Relaxed structures from a DFT study of these cases:
- H2 adsorbed on hydroxylated monoclinic ZrO2(-111), with 4.5 bridging OH per nm², carrying the product of O-H* + Ru(tmm)(CO)3 → O-Ru(CO)3(tmm·H)*
- the reaction Ru(CO)3(tmm·H)* + H2 → Ru(CO)2(tmm·H)(H2)* + CO on hydroxylated monoclinic ZrO2(-111), with 4.5 bridging OH per nm², carrying the product of O-H* + Ru(tmm)(CO)3 → O-Ru(CO)3(tmm·H)*
- the reaction Ru(CO)3(tmm·H)* + H2 → RuH(CO)3* + tmm·H2 on hydroxylated monoclinic ZrO2(-111), with 4.5 bridging OH per nm², carrying the product of O-H* + Ru(tmm)(CO)3 → O-Ru(CO)3(tmm·H)*
- the reaction Ru(CO)3(tmm·H)* + H2 → RuH(CO)3(tmm·H)* + H* (with that H on an atom that held the fragment) on hydroxylated monoclinic ZrO2(-111), with 4.5 bridging OH per nm², carrying the product of O-H* + Ru(tmm)(CO)3 → O-Ru(CO)3(tmm·H)*

They can include metastable forms and reference structures, such as a clean host or a free molecule. Learned potentials proposed many of the starting structures, and made any amorphous part.

A slab (C7H18O81RuZr36), relaxed in r2SCAN+rVV10 with the first 45 atoms held:
143
Lattice="11.9703 0 0 -4.9808 11.1149 0 0 0 30" pbc="T T F"
H 0.136 2.003 6.001
H 6.455 5.707 6.001
H 0.808 9.414 6
H 7.439 2.711 6.131
H 1.79 6.416 6.131
H -3.862 10.115 6.135
O -0.314 2.757 6.399
O 6.005 6.461 6.4
O 0.357 10.167 6.4
O 7.946 3.331 6.665
O 2.297 7.037 6.664
O -3.355 10.739 6.665
O 10.665 0.424 7.316
O 5.014 4.129 7.315
O -0.636 7.834 7.316
O 4.149 0.677 7.63
O 8.146 0.699 7.563
Zr 9.684 2.355 7.648
O -1.501 4.382 7.631
O 2.496 4.404 7.561
Zr 4.033 6.059 7.648
O -3.155 8.109 7.562
O 4.819 8.087 7.63
Zr -1.617 9.764 7.648
Zr 3.741 2.632 8.046
Zr -1.91 6.337 8.046
Zr 4.411 10.042 8.046
Zr 6.226 0.108 8.101
Zr 0.575 3.813 8.1
Zr 6.894 7.518 8.101
O 1.751 2.014 8.175
O 8.07 5.719 8.178
O 2.42 9.424 8.178
Zr 0.501 0.4 8.405
Zr 6.821 4.106 8.405
Zr 1.17 7.811 8.405
O 5.89 2.14 8.743
O 0.24 5.845 8.743
O 6.559 9.55 8.743
O -0.659 2.231 9.026
O 5.661 5.936 9.027
O 0.01 9.641 9.027
O 8.57 3.07 9.241
O 2.919 6.775 9.241
O -2.731 10.48 9.241
O 3.789 2.995 9.999
O -1.85 6.727 9.994
O 4.459 10.426 9.976
O 6.677 0.202 10.304
O 1.038 3.889 10.336
O 7.349 7.581 10.304
O 0.247 0.327 10.54
O 6.566 4.022 10.547
O 0.912 7.718 10.54
Zr 5.551 2.027 10.847
Zr 6.237 9.435 10.838
Zr -0.098 5.742 10.862
O -1.4 4.177 11.028
O 4.922 7.871 11.043
O 4.243 0.46 11.051
Zr 0.401 9.739 11.127
Zr -0.278 2.335 11.176
Zr 6.044 6.037 11.166
Zr 8.62 3.567 11.257
Zr 2.975 7.247 11.251
Zr -2.694 10.939 11.293
O 9.734 1.749 11.399
O 4.08 5.416 11.4
O -1.534 9.137 11.446
Zr 8.428 0.176 11.566
Zr 2.772 3.85 11.609
Zr -2.876 7.584 11.597
O 1.78 1.84 11.934
O 8.114 5.595 11.897
O 2.466 9.279 11.853
O -4.001 9.391 12.036
O 7.297 2.003 12.112
O 1.651 5.692 12.124
O 5.226 10.38 12.394
O 4.553 2.89 12.465
O -1.095 6.615 12.471
O 0.503 10.276 13.141
O -0.237 2.797 13.209
O 6.071 6.424 13.191
O 8.976 3.665 13.395
O 3.344 7.357 13.387
O -2.374 11.004 13.514
O 8.101 0.045 13.669
O 2.431 3.734 13.718
O -3.162 7.49 13.718
Zr 7.833 5.49 14.033
Zr 2.239 9.173 13.998
Zr 1.502 1.744 14.072
O 0.928 7.611 14.237
Zr 7.798 2.098 14.321
Zr 2.097 5.784 14.326
Zr 5.244 10.657 14.344
Zr 4.592 3.251 14.408
O 6.596 3.887 14.364
Zr -1.055 7.023 14.421
O 0.26 0.156 14.489
O 6.339 8.818 14.483
Zr -3.617 9.422 14.518
Zr -0.545 10.965 14.666
O 5.867 1.483 14.843
O 9.827 1.528 14.779
Zr -1.354 3.56 14.79
O 4.172 5.197 14.82
Zr 4.958 7.241 14.755
O 0.18 5.23 14.864
O -1.423 9.057 14.99
O 3.325 1.701 15.124
O -2.321 5.478 15.091
O 3.962 9.192 15.145
O 1.143 9.969 15.72
O 0.378 2.628 15.794
O 6.756 6.413 15.768
O 8.702 3.153 16.048
O 2.971 6.851 16.021
H 7.277 7.148 16.135
H 1.661 10.615 16.211
H 0.886 3.307 16.251
H 8.25 3.915 16.429
H 2.515 7.615 16.392
O -3.743 9.206 16.441
H 5.831 9.048 17.003
H 6.087 10.805 17.127
O -1.165 6.956 17.329
O 4.144 0.152 17.397
C -1.871 7.769 17.715
C 5.858 9.892 17.685
C -1.621 10.501 17.733
H 4.869 10.004 18.142
Ru -2.913 9.247 18.31
H 6.657 7.542 18.702
H 0.447 0.617 18.752
C 6.842 9.679 18.787
C 7.154 8.363 19.207
C -4.374 10.776 19.237
C -2.163 9.161 20.038
H 7.438 8.169 20.234
H -4.002 10.822 20.252
O -1.689 9.094 21.079

A slab (C7H20O81RuZr36), relaxed in r2SCAN+rVV10 with the first 45 atoms held:
145
Lattice="11.9703 0 0 -4.9808 11.1149 0 0 0 30" pbc="T T F"
H 0.136 2.003 6.001
H 6.455 5.707 6.001
H 0.808 9.414 6
H 7.439 2.711 6.131
H 1.79 6.416 6.131
H -3.862 10.115 6.135
O -0.314 2.757 6.399
O 6.005 6.461 6.4
O 0.357 10.167 6.4
O 7.946 3.331 6.665
O 2.297 7.037 6.664
O -3.355 10.739 6.665
O 10.665 0.424 7.316
O 5.014 4.129 7.315
O -0.636 7.834 7.316
O 4.149 0.677 7.63
O 8.146 0.699 7.563
Zr 9.684 2.355 7.648
O -1.501 4.382 7.631
O 2.496 4.404 7.561
Zr 4.033 6.059 7.648
O -3.155 8.109 7.562
O 4.819 8.087 7.63
Zr -1.617 9.764 7.648
Zr 3.741 2.632 8.046
Zr -1.91 6.337 8.046
Zr 4.411 10.042 8.046
Zr 6.226 0.108 8.101
Zr 0.575 3.813 8.1
Zr 6.894 7.518 8.101
O 1.751 2.014 8.175
O 8.07 5.719 8.178
O 2.42 9.424 8.178
Zr 0.501 0.4 8.405
Zr 6.821 4.106 8.405
Zr 1.17 7.811 8.405
O 5.89 2.14 8.743
O 0.24 5.845 8.743
O 6.559 9.55 8.743
O -0.659 2.231 9.026
O 5.661 5.936 9.027
O 0.01 9.641 9.027
O 8.57 3.07 9.241
O 2.919 6.775 9.241
O -2.731 10.48 9.241
O 3.789 2.991 10
O -1.848 6.727 9.991
O 4.457 10.424 9.98
O 6.679 0.201 10.308
O 1.04 3.888 10.335
O 7.346 7.585 10.301
O 0.247 0.325 10.54
O 6.564 4.02 10.546
O 0.914 7.72 10.541
Zr 5.552 2.026 10.847
Zr 6.234 9.437 10.843
Zr -0.096 5.741 10.86
O -1.398 4.177 11.026
O 4.92 7.873 11.047
O 4.244 0.459 11.055
Zr 0.402 9.739 11.13
Zr -0.277 2.332 11.172
Zr 6.042 6.037 11.165
Zr 8.62 3.57 11.254
Zr 2.974 7.248 11.253
Zr -2.694 10.936 11.295
O 9.733 1.75 11.396
O 4.077 5.416 11.399
O -1.534 9.137 11.443
Zr 8.432 0.174 11.574
Zr 2.773 3.847 11.609
Zr -2.879 7.584 11.587
O 1.785 1.833 11.935
O 8.11 5.599 11.884
O 2.462 9.279 11.865
O -4.004 9.39 12.041
O 7.3 2.004 12.114
O 1.652 5.694 12.124
O 5.229 10.386 12.407
O 4.556 2.892 12.463
O -1.095 6.616 12.463
O -0.226 2.789 13.2
O 6.065 6.421 13.188
O 0.492 10.267 13.151
O 8.973 3.684 13.388
O 3.343 7.357 13.395
O -2.385 10.994 13.518
O 8.091 0.041 13.68
O 2.435 3.732 13.716
O -3.164 7.484 13.699
Zr 7.83 5.494 14.027
Zr 2.235 9.176 14.011
Zr 1.498 1.734 14.073
O 0.926 7.613 14.249
Zr 7.795 2.103 14.309
Zr 2.1 5.781 14.322
Zr 4.592 3.25 14.405
O 6.597 3.883 14.363
Zr -1.055 7.021 14.411
Zr 5.241 10.661 14.364
O 0.273 0.134 14.542
O 6.326 8.814 14.467
Zr -3.629 9.387 14.528
O 9.831 1.55 14.71
Zr -0.559 10.966 14.672
O 5.862 1.482 14.847
Zr -1.351 3.575 14.768
O 0.175 5.221 14.819
O 4.173 5.195 14.827
Zr 4.959 7.238 14.766
O -1.452 9.057 15.002
O 3.32 1.703 15.117
O -2.321 5.489 15.1
O 3.958 9.193 15.161
O 6.777 6.399 15.741
O 1.117 9.976 15.74
O 0.361 2.627 15.784
O 8.722 3.14 16.042
O 2.964 6.84 16.029
H 7.3 7.15 16.094
H 1.64 10.628 16.219
H 0.872 3.275 16.281
H 8.275 3.901 16.429
H 2.502 7.601 16.401
O -3.806 8.925 16.436
H 10.428 0.581 16.783
H 6.101 8.861 16.995
H 5.417 10.998 17.056
O -0.704 6.969 17.156
O 3.772 0.058 17.383
C -1.563 7.63 17.531
C -1.878 10.313 17.741
H 5.384 7.421 17.774
C 5.746 8.436 17.939
Ru -2.874 8.799 18.261
H 4.923 9.047 18.31
H 7.303 6.379 18.64
C 6.872 8.453 18.927
H 6.852 10.593 19.024
C 7.597 7.274 19.176
C 7.342 9.702 19.4
C -2.025 8.734 19.943
H 8.088 7.11 20.126
H -4.231 9.793 20.403
O -1.494 8.715 20.958

A slab (C7H20O81RuZr36), relaxed in r2SCAN+rVV10 with the first 45 atoms held:
145
Lattice="11.9703 0 0 -4.9808 11.1149 0 0 0 30" pbc="T T F"
H 0.136 2.003 6.001
H 6.455 5.707 6.001
H 0.808 9.414 6
H 7.439 2.711 6.131
H 1.79 6.416 6.131
H -3.862 10.115 6.135
O -0.314 2.757 6.399
O 6.005 6.461 6.4
O 0.357 10.167 6.4
O 7.946 3.331 6.665
O 2.297 7.037 6.664
O -3.355 10.739 6.665
O 10.665 0.424 7.316
O 5.014 4.129 7.315
O -0.636 7.834 7.316
O 4.149 0.677 7.63
O 8.146 0.699 7.563
Zr 9.684 2.355 7.648
O -1.501 4.382 7.631
O 2.496 4.404 7.561
Zr 4.033 6.059 7.648
O -3.155 8.109 7.562
O 4.819 8.087 7.63
Zr -1.617 9.764 7.648
Zr 3.741 2.632 8.046
Zr -1.91 6.337 8.046
Zr 4.411 10.042 8.046
Zr 6.226 0.108 8.101
Zr 0.575 3.813 8.1
Zr 6.894 7.518 8.101
O 1.751 2.014 8.175
O 8.07 5.719 8.178
O 2.42 9.424 8.178
Zr 0.501 0.4 8.405
Zr 6.821 4.106 8.405
Zr 1.17 7.811 8.405
O 5.89 2.14 8.743
O 0.24 5.845 8.743
O 6.559 9.55 8.743
O -0.659 2.231 9.026
O 5.661 5.936 9.027
O 0.01 9.641 9.027
O 8.57 3.07 9.241
O 2.919 6.775 9.241
O -2.731 10.48 9.241
O 3.789 2.995 10
O -1.85 6.727 9.995
O 4.459 10.426 9.976
O 6.677 0.202 10.304
O 1.038 3.89 10.336
O 7.349 7.581 10.304
O 0.247 0.326 10.54
O 6.566 4.022 10.547
O 0.912 7.718 10.541
Zr 5.551 2.027 10.848
Zr 6.237 9.435 10.838
Zr -0.098 5.741 10.862
O 4.242 0.46 11.05
O -1.4 4.177 11.027
O 4.921 7.871 11.042
Zr 0.401 9.739 11.126
Zr -0.278 2.335 11.175
Zr 6.044 6.037 11.166
Zr 8.62 3.567 11.257
Zr 2.975 7.247 11.25
Zr -2.694 10.939 11.293
O 9.734 1.748 11.4
O 4.08 5.417 11.401
O -1.534 9.137 11.445
Zr 8.428 0.176 11.566
Zr 2.773 3.849 11.61
Zr -2.876 7.583 11.598
O 1.78 1.84 11.933
O 8.115 5.595 11.896
O 2.465 9.279 11.853
O -4.001 9.39 12.036
O 7.297 2.003 12.111
O 1.651 5.692 12.125
O 5.224 10.377 12.395
O 4.553 2.889 12.467
O -1.094 6.616 12.472
O 0.503 10.276 13.14
O -0.236 2.799 13.208
O 6.076 6.429 13.188
O 8.975 3.665 13.395
O 3.342 7.358 13.387
O -2.375 11.002 13.511
O 8.1 0.045 13.669
O 2.432 3.733 13.72
O -3.162 7.489 13.719
Zr 7.834 5.49 14.032
Zr 2.238 9.174 13.998
Zr 1.501 1.744 14.071
O 0.93 7.61 14.243
Zr 7.797 2.099 14.321
Zr 2.099 5.782 14.324
Zr 5.242 10.656 14.345
Zr 4.591 3.251 14.41
O 6.596 3.888 14.364
Zr -1.054 7.022 14.423
O 0.258 0.157 14.48
O 6.339 8.819 14.486
Zr -3.616 9.424 14.515
Zr -0.547 10.965 14.666
O 5.866 1.485 14.844
O 9.827 1.527 14.778
Zr -1.354 3.559 14.79
O 4.177 5.202 14.805
Zr 4.96 7.243 14.751
O 0.18 5.23 14.864
O -1.423 9.057 14.989
O 3.324 1.696 15.122
O -2.321 5.476 15.091
O 3.96 9.19 15.146
O 1.141 9.971 15.72
O 0.377 2.626 15.792
O 6.755 6.411 15.768
O 8.702 3.152 16.048
O 2.975 6.84 16.027
H 7.273 7.147 16.137
H 0.887 3.305 16.248
H 1.658 10.618 16.21
H 8.251 3.913 16.43
H 2.516 7.602 16.4
O -3.741 9.228 16.44
H 5.807 9.106 17.01
H 6.133 10.855 17.089
H 2.988 4.287 17.247
H 2.874 3.551 17.321
O -1.186 6.97 17.322
O 4.16 0.165 17.405
C -1.886 7.784 17.715
C 5.87 9.965 17.669
C -1.61 10.515 17.735
H 4.888 10.127 18.126
Ru -2.914 9.274 18.309
H 0.485 0.67 18.723
H 6.627 7.608 18.712
C 6.848 9.742 18.776
C 7.136 8.426 19.209
C -4.351 10.831 19.217
C -2.169 9.188 20.04
H 7.414 8.238 20.239
H -3.983 10.882 20.234
O -1.698 9.12 21.081

A slab (C7H18O81RuZr36), relaxed in r2SCAN+rVV10 with the first 45 atoms held:
143
Lattice="11.9703 0 0 -4.9808 11.1149 0 0 0 30" pbc="T T F"
H 0.136 2.003 6.001
H 6.455 5.707 6.001
H 0.808 9.414 6
H 7.439 2.711 6.131
H 1.79 6.416 6.131
H -3.862 10.115 6.135
O -0.314 2.757 6.399
O 6.005 6.461 6.4
O 0.357 10.167 6.4
O 7.946 3.331 6.665
O 2.297 7.037 6.664
O -3.355 10.739 6.665
O 10.665 0.424 7.316
O 5.014 4.129 7.315
O -0.636 7.834 7.316
O 4.149 0.677 7.63
O 8.146 0.699 7.563
Zr 9.684 2.355 7.648
O -1.501 4.382 7.631
O 2.496 4.404 7.561
Zr 4.033 6.059 7.648
O -3.155 8.109 7.562
O 4.819 8.087 7.63
Zr -1.617 9.764 7.648
Zr 3.741 2.632 8.046
Zr -1.91 6.337 8.046
Zr 4.411 10.042 8.046
Zr 6.226 0.108 8.101
Zr 0.575 3.813 8.1
Zr 6.894 7.518 8.101
O 1.751 2.014 8.175
O 8.07 5.719 8.178
O 2.42 9.424 8.178
Zr 0.501 0.4 8.405
Zr 6.821 4.106 8.405
Zr 1.17 7.811 8.405
O 5.89 2.14 8.743
O 0.24 5.845 8.743
O 6.559 9.55 8.743
O -0.659 2.231 9.026
O 5.661 5.936 9.027
O 0.01 9.641 9.027
O 8.57 3.07 9.241
O 2.919 6.775 9.241
O -2.731 10.48 9.241
O 3.788 2.992 10.001
O -1.847 6.725 9.991
O 4.457 10.425 9.976
O 6.676 0.203 10.306
O 1.04 3.889 10.337
O 7.347 7.582 10.302
O 0.248 0.328 10.539
O 6.564 4.019 10.546
O 0.913 7.718 10.541
Zr 5.552 2.028 10.849
Zr 6.233 9.437 10.839
Zr -0.093 5.739 10.859
O -1.398 4.177 11.027
O 4.922 7.873 11.048
O 4.244 0.459 11.053
Zr 0.401 9.739 11.133
Zr -0.279 2.335 11.177
Zr 6.043 6.034 11.167
Zr 8.62 3.568 11.258
Zr 2.975 7.249 11.253
Zr -2.692 10.941 11.29
O 9.732 1.752 11.397
O 4.077 5.416 11.397
O -1.535 9.136 11.445
Zr 8.426 0.179 11.567
Zr 2.774 3.849 11.612
Zr -2.878 7.579 11.583
O 1.78 1.839 11.936
O 8.114 5.592 11.889
O 2.463 9.281 11.858
O -4.001 9.393 12.036
O 7.298 2.006 12.117
O 1.653 5.692 12.127
O 5.226 10.397 12.388
O 4.554 2.891 12.469
O -1.094 6.611 12.461
O -0.237 2.795 13.212
O 6.068 6.403 13.189
O 0.497 10.272 13.152
O 8.979 3.673 13.4
O 3.348 7.362 13.39
O -2.377 11.002 13.514
O 8.1 0.044 13.67
O 2.43 3.73 13.722
O -3.169 7.476 13.692
Zr 7.832 5.49 14.033
Zr 2.239 9.175 14.007
Zr 1.502 1.743 14.073
O 0.93 7.611 14.23
Zr 7.798 2.1 14.327
Zr 2.101 5.785 14.328
Zr 5.237 10.657 14.341
Zr 4.593 3.246 14.413
O 6.598 3.883 14.375
Zr -1.058 7.027 14.406
O 6.316 8.814 14.416
O 0.261 0.151 14.51
Zr -3.625 9.404 14.469
Zr -0.552 10.954 14.686
O 9.826 1.532 14.776
Zr -1.355 3.566 14.797
O 4.171 5.194 14.82
Zr 4.962 7.246 14.757
O 5.867 1.478 14.853
O 0.183 5.239 14.88
O -1.436 9.039 14.977
O 3.324 1.694 15.132
O -2.315 5.494 15.105
O 3.966 9.2 15.166
O 1.139 9.963 15.725
O 0.385 2.636 15.792
O 6.768 6.432 15.752
O 2.976 6.854 16.02
O 8.716 3.161 16.052
H 7.295 7.178 16.095
H 0.893 3.325 16.234
H 1.656 10.591 16.239
H 8.276 3.925 16.441
H 2.528 7.619 16.399
O -3.819 9.115 16.37
H -4.94 11.065 16.906
H 6.215 8.646 17.421
O -1.057 11 17.372
C -1.943 10.41 17.799
C 0.063 0.062 17.984
H 0.239 1.069 18.341
O -2.302 6.649 18.282
C -2.745 7.695 18.36
Ru -3.494 9.471 18.36
C 6.297 8.908 18.468
C 6.387 10.268 18.834
H 5.898 8.202 19.186
C -3.149 9.751 20.189
C 5.981 10.7 20.214
H 4.941 11.034 20.164
H 11.559 0.423 20.574
H 6.032 9.883 20.933
O -2.895 9.912 21.296

A slab (C7H20O81RuZr36), relaxed in r2SCAN+rVV10 with the first 45 atoms held:
145
Lattice="11.9703 0 0 -4.9808 11.1149 0 0 0 30" pbc="T T F"
H 0.136 2.003 6.001
H 6.455 5.707 6.001
H 0.808 9.414 6
H 7.439 2.71 6.131
H 1.79 6.416 6.131
H -3.862 10.115 6.135
O -0.314 2.757 6.399
O 6.005 6.461 6.4
O 0.357 10.167 6.4
O 7.946 3.331 6.665
O 2.297 7.037 6.664
O -3.355 10.739 6.665
O 10.665 0.424 7.316
O 5.014 4.129 7.315
O -0.636 7.834 7.316
O 4.15 0.677 7.63
O 8.146 0.699 7.563
Zr 9.684 2.355 7.648
O -1.501 4.382 7.631
O 2.496 4.404 7.561
Zr 4.033 6.059 7.648
O -3.154 8.109 7.562
O 4.819 8.087 7.63
Zr -1.617 9.764 7.648
Zr 3.741 2.632 8.046
Zr -1.91 6.337 8.046
Zr 4.411 10.042 8.046
Zr 6.226 0.108 8.101
Zr 0.575 3.813 8.1
Zr 6.894 7.518 8.101
O 1.75 2.014 8.175
O 8.07 5.719 8.178
O 2.42 9.424 8.178
Zr 0.501 0.4 8.405
Zr 6.821 4.106 8.405
Zr 1.17 7.811 8.405
O 5.89 2.14 8.743
O 0.24 5.845 8.743
O 6.559 9.55 8.743
O -0.659 2.231 9.026
O 5.661 5.936 9.027
O 0.01 9.641 9.027
O 8.57 3.07 9.241
O 2.919 6.775 9.241
O -2.731 10.48 9.241
O 3.796 3.012 9.991
O -1.847 6.725 9.992
O 4.467 10.431 9.981
O 6.682 0.197 10.311
O 1.035 3.9 10.324
O 7.354 7.601 10.313
O 0.244 0.319 10.546
O 6.563 4.022 10.546
O 0.908 7.721 10.542
Zr 5.56 2.034 10.846
Zr 6.227 9.441 10.842
Zr -0.093 5.738 10.86
O 4.245 0.465 11.013
O -1.405 4.173 11.01
O 4.916 7.87 11.009
Zr 0.393 9.744 11.143
Zr -0.28 2.341 11.181
Zr 6.039 6.045 11.17
Zr 8.621 3.562 11.26
Zr 2.97 7.255 11.257
Zr -2.682 10.972 11.267
O 9.745 1.731 11.424
O 4.09 5.426 11.415
O -1.549 9.143 11.439
Zr 8.426 0.162 11.578
Zr 2.772 3.86 11.594
Zr -2.868 7.567 11.584
O 1.78 1.873 11.895
O 8.101 5.59 11.885
O 2.449 9.281 11.866
O 7.306 2 12.106
O 1.65 5.697 12.118
O -3.995 9.399 12.083
O 4.542 2.882 12.449
O 5.185 10.282 12.425
O -1.107 6.6 12.47
O -0.217 2.866 13.201
O 6.093 6.523 13.195
O 0.476 10.279 13.162
O 8.996 3.678 13.391
O 3.34 7.358 13.389
O -2.313 11.073 13.43
O 8.098 0.047 13.682
O 2.446 3.746 13.703
O -3.187 7.48 13.697
Zr 1.526 1.776 14.047
Zr 7.842 5.49 14.027
Zr 2.231 9.177 14.011
O 0.231 0.183 14.129
O 0.917 7.613 14.237
Zr 7.787 2.099 14.316
O 6.59 3.888 14.271
Zr 2.094 5.79 14.332
Zr -3.58 9.495 14.292
Zr 4.597 3.263 14.39
Zr -1.064 7.014 14.424
Zr 5.252 10.684 14.368
Zr -0.582 10.982 14.704
O 5.859 1.492 14.814
O 9.833 1.535 14.76
Zr -1.342 3.572 14.785
O 4.18 5.22 14.795
Zr 4.964 7.244 14.781
O 6.472 8.88 14.766
O 0.17 5.229 14.852
O -1.523 9.043 14.879
O 3.34 1.726 15.121
O -2.333 5.489 15.109
O 3.988 9.166 15.11
O 0.371 2.542 15.745
O 1.107 9.962 15.721
O 6.709 6.28 15.761
O 8.673 3.151 16.024
O 2.974 6.849 16.016
O -3.269 10.465 16.194
H 7.213 6.865 16.337
H 1.601 10.536 16.316
H 8.218 3.888 16.447
H 2.52 7.588 16.436
H 0.848 2.913 16.492
H -4.044 10.984 16.467
H 5.903 9.883 16.822
O -0.991 7.47 17.222
C -1.484 8.47 17.509
H 10.143 0.281 17.641
C 5.908 10.608 17.632
C 4.274 0.23 17.777
O 5.148 0.967 17.903
H 7.588 8.612 17.9
Ru -2.226 10.203 18.048
H 2.089 0.526 18.467
C -4.185 9.368 18.665
C 6.756 10.423 18.665
H 7.867 8.881 19.638
H 10.957 0.994 19.764
C -1.746 10.03 19.831
C 11.634 0.151 19.901
H 0.641 0.527 20.207
H 6.272 10.655 20.724
O -1.502 9.93 20.946

A slab (C7H20O81RuZr36), relaxed in r2SCAN+rVV10 with the first 45 atoms held:
145
Lattice="11.9703 0 0 -4.9808 11.1149 0 0 0 30" pbc="T T F"
H 0.136 2.003 6.001
H 6.455 5.707 6.001
H 0.808 9.414 6
H 7.439 2.711 6.131
H 1.79 6.416 6.131
H -3.862 10.115 6.135
O -0.314 2.757 6.399
O 6.005 6.461 6.4
O 0.357 10.167 6.4
O 7.946 3.331 6.665
O 2.297 7.037 6.664
O -3.355 10.739 6.665
O 10.665 0.424 7.316
O 5.014 4.129 7.315
O -0.636 7.834 7.316
O 4.149 0.677 7.63
O 8.146 0.699 7.563
Zr 9.684 2.355 7.648
O -1.501 4.382 7.631
O 2.496 4.404 7.561
Zr 4.033 6.059 7.648
O -3.155 8.109 7.562
O 4.819 8.087 7.63
Zr -1.617 9.764 7.648
Zr 3.741 2.632 8.046
Zr -1.91 6.337 8.046
Zr 4.411 10.042 8.046
Zr 6.226 0.108 8.101
Zr 0.575 3.813 8.1
Zr 6.894 7.518 8.101
O 1.751 2.014 8.175
O 8.07 5.719 8.178
O 2.42 9.424 8.178
Zr 0.501 0.4 8.405
Zr 6.821 4.106 8.405
Zr 1.17 7.811 8.405
O 5.89 2.14 8.743
O 0.24 5.845 8.743
O 6.559 9.55 8.743
O -0.659 2.231 9.026
O 5.661 5.936 9.027
O 0.01 9.641 9.027
O 8.57 3.07 9.241
O 2.919 6.775 9.241
O -2.731 10.48 9.241
O 3.789 2.995 10
O -1.85 6.727 9.995
O 4.459 10.427 9.975
O 6.677 0.202 10.304
O 1.038 3.89 10.335
O 7.349 7.581 10.304
O 0.247 0.327 10.54
O 6.566 4.022 10.547
O 0.912 7.718 10.54
Zr 5.552 2.027 10.848
Zr 6.237 9.435 10.838
Zr -0.098 5.741 10.862
O 4.243 0.46 11.05
O -1.4 4.177 11.027
O 4.922 7.871 11.043
Zr 0.401 9.739 11.127
Zr -0.278 2.335 11.176
Zr 6.044 6.037 11.167
Zr 8.62 3.567 11.258
Zr 2.975 7.246 11.25
Zr -2.693 10.94 11.292
O 9.734 1.749 11.401
O 4.08 5.416 11.399
O -1.534 9.137 11.446
Zr 8.428 0.176 11.565
Zr 2.773 3.85 11.609
Zr -2.876 7.583 11.598
O 1.781 1.841 11.932
O 8.114 5.595 11.898
O 2.465 9.278 11.852
O -4 9.391 12.037
O 7.297 2.004 12.112
O 1.65 5.691 12.125
O 5.223 10.376 12.393
O 4.554 2.891 12.467
O -1.095 6.615 12.473
O 0.503 10.275 13.14
O -0.233 2.805 13.207
O 6.072 6.423 13.191
O 8.975 3.666 13.395
O 3.343 7.355 13.386
O -2.369 11.006 13.511
O 8.1 0.044 13.668
O 2.433 3.734 13.719
O -3.163 7.49 13.719
Zr 7.833 5.49 14.033
Zr 2.239 9.172 13.996
Zr 1.504 1.747 14.069
O 0.928 7.61 14.236
Zr 7.8 2.097 14.321
Zr 2.098 5.783 14.327
Zr 5.243 10.656 14.342
Zr 4.594 3.25 14.41
O 6.598 3.888 14.374
Zr -1.056 7.023 14.423
O 0.258 0.161 14.463
O 6.338 8.819 14.484
Zr -3.616 9.429 14.509
Zr -0.544 10.964 14.668
O 5.868 1.483 14.842
O 9.831 1.527 14.769
Zr -1.354 3.56 14.79
O 4.172 5.197 14.821
Zr 4.957 7.243 14.754
O 0.181 5.232 14.873
O -1.424 9.056 14.992
O 3.326 1.7 15.127
O -2.321 5.477 15.09
O 3.96 9.189 15.144
O 1.145 9.967 15.717
O 0.377 2.622 15.795
O 6.755 6.422 15.772
O 8.713 3.144 16.047
O 2.972 6.851 16.021
H 7.267 7.17 16.126
H 1.662 10.61 16.213
H 0.885 3.3 16.253
H 8.269 3.9 16.447
H 2.516 7.615 16.392
O -3.749 9.261 16.433
H 5.771 9.3 16.975
H 6.202 11.035 17.009
O 4.194 0.15 17.407
O -1.299 6.951 17.388
C 5.882 10.177 17.607
C -1.596 10.521 17.735
C -1.973 7.795 17.763
H 7.618 5.417 17.971
H 4.908 10.41 18.05
Ru -2.95 9.337 18.313
H 8.017 5.067 18.495
H 0.571 0.82 18.642
H 6.507 7.806 18.713
C 6.832 9.928 18.732
C 7.048 8.609 19.2
C -4.321 10.987 19.161
C -2.234 9.251 20.056
H 7.299 8.431 20.239
H -3.964 11.043 20.181
O -1.78 9.174 21.105
